Relaxed structures: Pm-3m SrTiO3(100) on Pnma CaTiO3(010)

2 cells of SrTiO3(100) on 1 of CaTiO3(010), with [01-1] along [001]; the film is strained by −1.3% and −2.8% in the plane and +1.5% along its normal. The learned potential PET-MAD placed the film on the substrate, for up to three pairs of terminations. DFT then relaxed up to 6 Å on each side of the interface, with the rest of the substrate held and the rest of the film rigid, and the same atoms of each slab alone.

The interface (10 Ca, 60 O, 10 Sr and 20 Ti atoms), relaxed in r2SCAN+rVV10:
100
Lattice="5.3625 0 0 0 5.4441 0 0 0 50.4" pbc="T T F"
O 3.849 1.16 6.678
O 4.197 3.883 6.675
Ti 5.262 0.09 7.034
Ti 2.783 2.813 7.034
O 1.206 1.425 7.199
O 1.479 4.148 7.201
Ca 2.592 0.178 8.703
Ca 0.092 2.899 8.703
O 3.115 2.633 8.84
O 4.931 5.353 8.839
O 1.131 1.59 10.415
O 1.552 4.312 10.416
Ti 2.668 2.653 10.755
Ti 0.013 5.375 10.756
O 3.813 1.172 11.058
O 4.233 3.894 11.059
O 0.408 0.099 12.625
Ca 5.319 2.497 12.625
O 2.273 2.821 12.625
Ca 2.725 5.219 12.625
O 3.803 1.143 14.226
O 4.24 3.865 14.226
Ti 0 0 14.53
Ti 2.681 2.722 14.53
O 1.122 1.579 14.834
O 1.559 4.302 14.834
Ca 2.637 0.225 16.435
O 3.089 2.623 16.435
Ca 0.044 2.947 16.435
O 4.954 5.345 16.435
O 1.122 1.579 18.036
O 1.559 4.302 18.036
Ti 0 0 18.34
Ti 2.681 2.722 18.34
O 3.803 1.143 18.644
O 4.24 3.865 18.644
O 0.413 0.106 20.237
Ca 5.316 2.491 20.244
O 2.266 2.829 20.237
Ca 2.729 5.212 20.243
O 3.792 1.145 21.84
O 4.245 3.867 21.841
Ti 2.674 2.696 22.129
Ti 0.019 5.421 22.132
O 1.105 1.6 22.433
O 1.569 4.323 22.435
O 3.04 2.63 24.033
O 4.999 5.352 24.033
Ca 2.648 0.216 24.065
Ca 0.031 2.938 24.063
O 1.133 1.552 25.737
O 1.545 4.274 25.737
Ti 5.322 0.066 25.933
Ti 2.715 2.788 25.933
O 3.802 1.136 26.104
O 4.238 3.858 26.103
O 2.557 2.716 27.921
O 0.12 5.437 27.921
Sr 5.359 2.691 27.953
Sr 2.678 5.411 27.953
O 1.486 1.187 29.946
O 4.154 1.465 29.864
Ti 2.662 2.695 29.9
O 1.194 3.91 29.947
O 3.889 4.186 29.864
Ti 0.006 5.418 29.899
O 2.678 2.693 31.879
Sr 5.36 2.693 31.879
Sr 2.678 5.415 31.879
O 5.36 5.415 31.879
O 1.338 1.332 33.86
O 4.019 1.332 33.86
Ti 2.678 2.693 33.86
O 1.338 4.054 33.86
O 4.019 4.054 33.86
Ti 5.36 5.415 33.86
O 2.678 2.693 35.841
Sr 5.36 2.693 35.841
Sr 2.678 5.415 35.841
O 5.36 5.415 35.841
O 1.338 1.332 37.822
O 4.019 1.332 37.822
Ti 2.678 2.693 37.822
O 1.338 4.054 37.822
O 4.019 4.054 37.822
Ti 5.36 5.415 37.822
Sr 0 2.696 39.75
O 2.679 2.691 39.783
Sr 2.681 5.418 39.75
O 5.36 5.413 39.783
O 1.338 1.329 41.772
O 4.019 1.328 41.772
Ti 2.682 2.694 41.813
O 1.337 4.051 41.772
O 4.019 4.051 41.772
Ti 0.001 5.416 41.813
Sr 0.001 2.697 43.566
Sr 2.683 5.419 43.566
O 2.678 2.69 43.746
O 5.359 5.412 43.746

The strained slab of Pm-3m SrTiO3(100) alone (30 O, 10 Sr and 10 Ti atoms), relaxed in r2SCAN+rVV10:
50
Lattice="5.3625 0 0 0 5.4441 0 0 0 32" pbc="T T F"
O 1.328 1.34 7.114
O 4.007 1.307 7.117
O 4.044 4.028 7.114
O 1.361 4.065 7.116
Ti 2.671 2.697 7.213
Ti 5.353 5.419 7.214
Sr 5.358 2.692 8.963
Sr 2.676 5.414 8.961
O 2.679 2.69 9.079
O 5.36 5.412 9.079
O 1.514 1.152 11.057
O 4.195 1.508 11.057
Ti 2.677 2.692 11.075
O 1.16 3.875 11.058
O 3.842 4.229 11.057
Ti 5.359 5.413 11.075
O 2.677 2.691 13.031
Sr 5.358 2.691 13.031
Sr 2.677 5.413 13.031
O 5.358 5.413 13.031
O 1.336 1.33 15.012
O 4.018 1.33 15.012
Ti 2.677 2.691 15.012
O 1.336 4.052 15.012
O 4.018 4.052 15.012
Ti 5.358 5.413 15.012
O 2.677 2.691 16.993
Sr 5.358 2.691 16.993
Sr 2.677 5.413 16.993
O 5.358 5.413 16.993
O 1.336 1.33 18.974
O 4.018 1.33 18.974
Ti 2.677 2.691 18.974
O 1.336 4.052 18.974
O 4.018 4.052 18.974
Ti 5.358 5.413 18.974
O 2.677 2.689 20.936
Sr 5.361 2.694 20.903
Sr 2.68 5.416 20.903
O 5.359 5.411 20.936
O 1.337 1.327 22.925
O 4.017 1.327 22.924
O 1.336 4.049 22.924
O 4.018 4.05 22.925
Ti 2.681 2.692 22.965
Ti -0.001 5.414 22.965
Sr 0 2.695 24.719
Sr 2.681 5.417 24.719
O 2.677 2.688 24.899
O 5.358 5.41 24.899

The interface (10 Ca, 60 O, 10 Sr and 20 Ti atoms), relaxed in r2SCAN+rVV10:
100
Lattice="5.3625 0 0 0 5.4441 0 0 0 50.4" pbc="T T F"
O 3.027 2.587 6.774
O 5.021 5.307 6.774
Ca 2.774 0.259 6.983
Ca 5.277 2.984 6.984
O 1.096 1.595 8.39
O 1.587 4.319 8.39
Ti 0.003 0.055 8.626
Ti 2.682 2.776 8.625
O 3.775 1.091 8.939
O 4.27 3.814 8.937
O 0.396 0.098 10.585
Ca 5.337 2.506 10.611
O 2.286 2.821 10.586
Ca 2.708 5.226 10.611
O 3.803 1.143 12.168
O 4.24 3.865 12.168
Ti 0 0 12.472
Ti 2.681 2.722 12.472
O 1.122 1.579 12.776
O 1.559 4.302 12.776
Ca 2.637 0.225 14.377
O 3.089 2.623 14.377
Ca 0.044 2.947 14.377
O 4.954 5.345 14.377
O 1.122 1.579 15.978
O 1.559 4.302 15.978
Ti 0 0 16.282
Ti 2.681 2.722 16.282
O 3.803 1.143 16.586
O 4.24 3.865 16.586
O 0.408 0.099 18.187
Ca 5.319 2.497 18.187
O 2.273 2.821 18.187
Ca 2.725 5.219 18.187
O 3.795 1.141 19.791
O 4.248 3.863 19.792
Ti 2.671 2.702 20.082
Ti 0.01 5.424 20.082
O 1.108 1.598 20.383
O 1.573 4.32 20.383
Ca 2.647 0.215 22.013
O 3.043 2.627 21.984
Ca 0.033 2.937 22.013
O 5 5.349 21.984
O 1.134 1.551 23.688
O 1.545 4.272 23.687
Ti 5.326 0.059 23.886
Ti 2.716 2.781 23.886
O 3.804 1.134 24.057
O 4.239 3.856 24.056
O 2.552 2.712 25.873
Sr 5.361 2.686 25.905
O 0.127 5.434 25.873
Sr 2.681 5.409 25.905
O 4.159 1.467 27.807
O 3.883 4.189 27.807
O 1.491 1.178 27.911
Ti 2.669 2.689 27.851
O 1.189 3.9 27.911
Ti 0.009 5.411 27.851
O 2.709 2.692 29.829
Sr 5.359 2.678 29.848
Sr 2.682 5.4 29.848
O 5.332 5.415 29.829
O 1.339 1.324 31.805
O 4.021 1.324 31.805
Ti 2.68 2.685 31.805
O 1.339 4.046 31.805
O 4.021 4.046 31.805
Ti 5.361 5.407 31.805
O 2.68 2.685 33.786
Sr 5.361 2.685 33.786
Sr 2.68 5.407 33.786
O 5.361 5.407 33.786
O 1.339 1.324 35.767
O 4.021 1.324 35.767
Ti 2.68 2.685 35.767
O 1.339 4.046 35.767
O 4.021 4.046 35.767
Ti 5.361 5.407 35.767
O 2.68 2.685 37.748
Sr 5.361 2.685 37.748
Sr 2.68 5.407 37.748
O 5.361 5.407 37.748
O 1.347 1.32 39.717
O 4.027 1.325 39.715
Ti 2.672 2.685 39.695
O 1.345 4.047 39.715
O 4.029 4.042 39.717
Ti 5.354 5.407 39.695
O 2.683 2.684 41.687
O 0.002 5.406 41.687
Sr 5.361 2.688 41.778
Sr 2.679 5.41 41.778
Ti 2.68 2.687 43.548
Ti 5.361 5.409 43.548
O 1.345 1.322 43.658
O 4.025 1.323 43.653
O 1.344 4.045 43.653
O 4.026 4.044 43.658

The strained slab of Pm-3m SrTiO3(100) alone (30 O, 10 Sr and 10 Ti atoms), relaxed in r2SCAN+rVV10:
50
Lattice="5.3625 0 0 0 5.4441 0 0 0 32" pbc="T T F"
O 2.678 2.679 7.101
O 5.359 5.403 7.101
Sr 5.359 2.682 7.245
Sr 2.677 5.405 7.244
Ti 2.677 2.683 9.042
Ti 5.358 5.405 9.041
O 3.844 1.145 9.081
O 1.164 1.492 9.081
O 4.193 3.866 9.081
O 1.511 4.215 9.081
O 2.677 2.681 11.063
Sr 5.359 2.681 11.109
Sr 2.676 5.404 11.109
O 5.359 5.402 11.063
O 1.336 1.32 13.037
O 4.018 1.32 13.037
Ti 2.677 2.681 13.037
O 1.336 4.042 13.037
O 4.018 4.042 13.037
Ti 5.358 5.403 13.037
O 2.677 2.681 15.018
Sr 5.358 2.681 15.018
Sr 2.677 5.403 15.018
O 5.358 5.403 15.018
O 1.336 1.32 16.999
O 4.018 1.32 16.999
Ti 2.677 2.681 16.999
O 1.336 4.042 16.999
O 4.018 4.042 16.999
Ti 5.358 5.403 16.999
O 2.677 2.681 18.98
Sr 5.358 2.681 18.98
Sr 2.677 5.403 18.98
O 5.358 5.403 18.98
O 1.344 1.316 20.949
O 4.024 1.321 20.947
Ti 2.669 2.681 20.927
O 1.343 4.043 20.947
O 4.026 4.038 20.949
Ti 5.351 5.403 20.927
O 2.68 2.68 22.919
O 5.362 5.402 22.919
Sr 5.358 2.684 23.011
Sr 2.676 5.406 23.011
Ti 2.677 2.683 24.78
Ti 5.358 5.405 24.78
O 1.342 1.318 24.89
O 4.022 1.319 24.886
O 1.341 4.041 24.886
O 4.023 4.04 24.89

The interface (10 Ca, 60 O, 10 Sr and 20 Ti atoms), relaxed in r2SCAN+rVV10:
100
Lattice="5.3625 0 0 0 5.4441 0 0 0 50.4" pbc="T T F"
O 3.027 2.587 6.648
O 5.021 5.307 6.647
Ca 2.774 0.259 6.857
Ca 5.277 2.984 6.858
O 1.096 1.595 8.264
O 1.587 4.319 8.264
Ti 0.003 0.055 8.499
Ti 2.682 2.776 8.498
O 3.775 1.091 8.812
O 4.27 3.814 8.811
O 0.396 0.098 10.459
Ca 5.337 2.506 10.484
O 2.286 2.821 10.459
Ca 2.708 5.226 10.485
O 3.803 1.143 12.042
O 4.24 3.865 12.042
Ti 0 0 12.346
Ti 2.681 2.722 12.346
O 1.122 1.579 12.65
O 1.559 4.302 12.65
Ca 2.637 0.225 14.251
O 3.089 2.623 14.251
Ca 0.044 2.947 14.251
O 4.954 5.345 14.251
O 1.122 1.579 15.852
O 1.559 4.302 15.852
Ti 0 0 16.156
Ti 2.681 2.722 16.156
O 3.803 1.143 16.46
O 4.24 3.865 16.46
O 0.408 0.099 18.061
Ca 5.319 2.497 18.061
O 2.273 2.821 18.061
Ca 2.725 5.219 18.061
O 3.792 1.146 19.677
O 4.273 3.859 19.681
Ti 2.656 2.682 19.951
Ti 0.027 5.388 19.953
O 1.614 4.36 20.206
O 1.101 1.624 20.283
Ca 2.682 0.189 21.896
O 3.014 2.674 21.858
Ca 5.35 2.898 21.935
O 5.041 5.321 21.853
O 1.47 4.149 23.373
O 4.033 1.318 23.714
Ti 2.657 2.849 23.738
Ti 5.29 0.108 23.756
O 1.386 1.382 23.886
O 4.185 3.977 24.042
O 2.737 2.718 25.781
O 0.173 5.343 25.791
Ti 1.596 1.177 26.011
Ti 4.274 3.881 26.017
O 0.118 2.589 26.222
O 2.87 5.392 26.171
Sr 1.541 3.945 27.931
Sr 4.231 1.204 27.967
O 1.531 1.255 27.962
O 4.174 3.987 27.982
O 2.697 2.77 29.934
Ti 4.209 3.953 29.95
O 0.34 5.172 29.917
O 3.022 0.049 29.978
Ti 1.535 1.235 29.954
O 0.02 2.446 29.961
O 1.524 1.244 31.925
Sr 4.205 1.244 31.925
Sr 1.524 3.966 31.925
O 4.205 3.966 31.925
Ti 1.524 1.244 33.906
O 0.183 2.605 33.906
O 2.864 2.605 33.906
Ti 4.205 3.966 33.906
O 0.183 5.327 33.906
O 2.864 5.327 33.906
O 1.524 1.244 35.887
Sr 4.205 1.244 35.887
Sr 1.524 3.966 35.887
O 4.205 3.966 35.887
Ti 1.524 1.244 37.868
O 0.183 2.605 37.868
O 2.864 2.605 37.868
Ti 4.205 3.966 37.868
O 0.183 5.327 37.868
O 2.864 5.327 37.868
O 1.524 1.242 39.83
Sr 4.208 1.247 39.797
Sr 1.526 3.969 39.797
O 4.205 3.965 39.83
O 0.183 2.602 41.818
O 2.865 2.603 41.819
O 0.183 5.325 41.819
O 2.864 5.324 41.818
Ti 1.527 1.246 41.859
Ti 4.209 3.968 41.859
Sr 4.209 1.248 43.613
Sr 1.528 3.97 43.613
O 1.523 1.241 43.793
O 4.205 3.963 43.793
